Relaxed structures: Mo12PtSi3

One point defect at a time was put into Mo12PtSi3: Mo vacancy (site 3 of 5); C interstitial. The perfect cell has 32 atoms. Its lattice was held, and the atoms relaxed.

A neutral Mo vacancy (site 3 of 5) in Mo12PtSi3 (Pmmm), 32-atom cell, relaxed in r2SCAN:
{"group": "Fmm2", "cell": {"a": 9.822, "b": 9.832, "c": 19.665}, "sites": [["Mo", "4a", 0, 0, 0.0696], ["Mo", "4a", 0, 0, 0.3079], ["Mo", "4a", 0, 0, 0.4341], ["Mo", "4a", 0, 0, 0.5615], ["Mo", "4a", 0, 0, 0.6846], ["Mo", "4a", 0, 0, 0.8144], ["Mo", "4a", 0, 0, 0.9423], ["Mo", "16e", 0.1266, 0.2491, 0.8765], ["Mo", "16e", 0.1279, 0.2493, 0.6226], ["Mo", "16e", 0.2481, 0.125, 0.5001], ["Mo", "16e", 0.2492, 0.1205, 0.7506], ["Pt", "8c", 0, 0.2487, 0.2481], ["Si", "8c", 0, 0.2484, 0.0001], ["Si", "8d", 0.2452, 0, 0.1265], ["Si", "8d", 0.25, 0, 0.3757]]}

A neutral Mo vacancy (site 3 of 5) in Mo12PtSi3 (Pmmm), 32-atom cell, relaxed in PBEsol:
{"group": "Fmm2", "cell": {"a": 9.771, "b": 9.781, "c": 19.566}, "sites": [["Mo", "4a", 0, 0, 0.07], ["Mo", "4a", 0, 0, 0.3075], ["Mo", "4a", 0, 0, 0.4342], ["Mo", "4a", 0, 0, 0.5612], ["Mo", "4a", 0, 0, 0.6846], ["Mo", "4a", 0, 0, 0.8144], ["Mo", "4a", 0, 0, 0.9422], ["Mo", "16e", 0.1264, 0.2493, 0.8764], ["Mo", "16e", 0.1275, 0.2492, 0.6227], ["Mo", "16e", 0.2483, 0.1249, 0.5001], ["Mo", "16e", 0.249, 0.121, 0.7505], ["Pt", "8c", 0, 0.2488, 0.2482], ["Si", "8c", 0, 0.2481, 0.0001], ["Si", "8d", 0.2445, 0, 0.1267], ["Si", "8d", 0.2498, 0, 0.3756]]}

A neutral C interstitial in Mo12PtSi3 (Pmmm), 32-atom cell, relaxed in r2SCAN:
33
Lattice="-4.9108 4.9162 0 -4.9108 -4.9162 0 4.9108 0 9.8325" pbc="T T T"
Mo -4.883 1.268 0.05
Pt -7.343 2.454 0.006
Mo -4.89 3.771 0.006
Mo -4.753 -1.072 0.32
Mo -7.395 0.042 1.297
Mo -2.401 0.041 1.285
Mo -3.713 -2.451 2.513
Mo -1.209 -2.425 2.5
Si -0.01 0.032 2.459
Mo -3.695 2.497 2.479
Si -4.933 0.078 2.576
Mo -1.224 2.479 2.552
Mo -7.406 -0.007 3.7
Mo -2.465 0.019 3.7
Si -2.551 -2.451 4.808
Mo -4.958 -1.242 4.934
Mo -0.04 -1.235 4.903
Mo -4.93 1.221 4.894
Mo -0.056 1.219 4.918
Si -2.516 2.45 4.937
Mo 2.39 -0.052 6.127
Mo -2.497 0.006 6.133
Mo -1.372 -2.617 7.042
Si -0.009 0.037 7.336
Mo 1.112 2.442 7.318
Mo -1.288 2.465 7.344
Mo 1.119 -2.462 7.394
Si -4.921 -0.024 7.36
C -0.804 -1.726 8.637
Mo -2.364 -0.044 8.572
Mo 2.425 -0.016 8.564
Mo 0.02 -3.686 9.783
Pt -2.442 -2.45 9.83

A neutral C interstitial in Mo12PtSi3 (Pmmm), 32-atom cell, relaxed in PBEsol:
33
Lattice="-4.8854 4.8905 0 -4.8854 -4.8905 0 4.8854 0 9.7831" pbc="T T T"
Mo -4.856 1.266 0.049
Pt -7.304 2.44 0.006
Mo -4.865 3.748 0.004
Mo -4.723 -1.07 0.324
Mo -7.355 0.041 1.287
Mo -2.386 0.042 1.276
Si -0.008 0.031 2.445
Mo -3.69 -2.44 2.5
Mo -1.203 -2.413 2.485
Mo -3.671 2.484 2.467
Mo -1.218 2.465 2.537
Si -4.908 0.077 2.564
Mo -7.368 -0.007 3.682
Mo -2.452 0.018 3.682
Si -2.538 -2.439 4.782
Mo -4.931 -1.236 4.908
Mo -0.039 -1.229 4.878
Mo -4.904 1.214 4.869
Mo -0.055 1.212 4.894
Si -2.502 2.435 4.914
Mo 2.377 -0.056 6.095
Mo -2.484 0.003 6.101
Mo -1.372 -2.608 7.001
Si -4.894 -0.023 7.324
Si -0.01 0.035 7.302
Mo 1.104 2.43 7.283
Mo -1.286 2.452 7.31
Mo 1.105 -2.444 7.365
Mo -2.348 -0.043 8.531
Mo 2.413 -0.014 8.524
C -0.8 -1.715 8.592
Mo 0.016 -3.656 9.731
Pt -2.429 -2.435 9.779
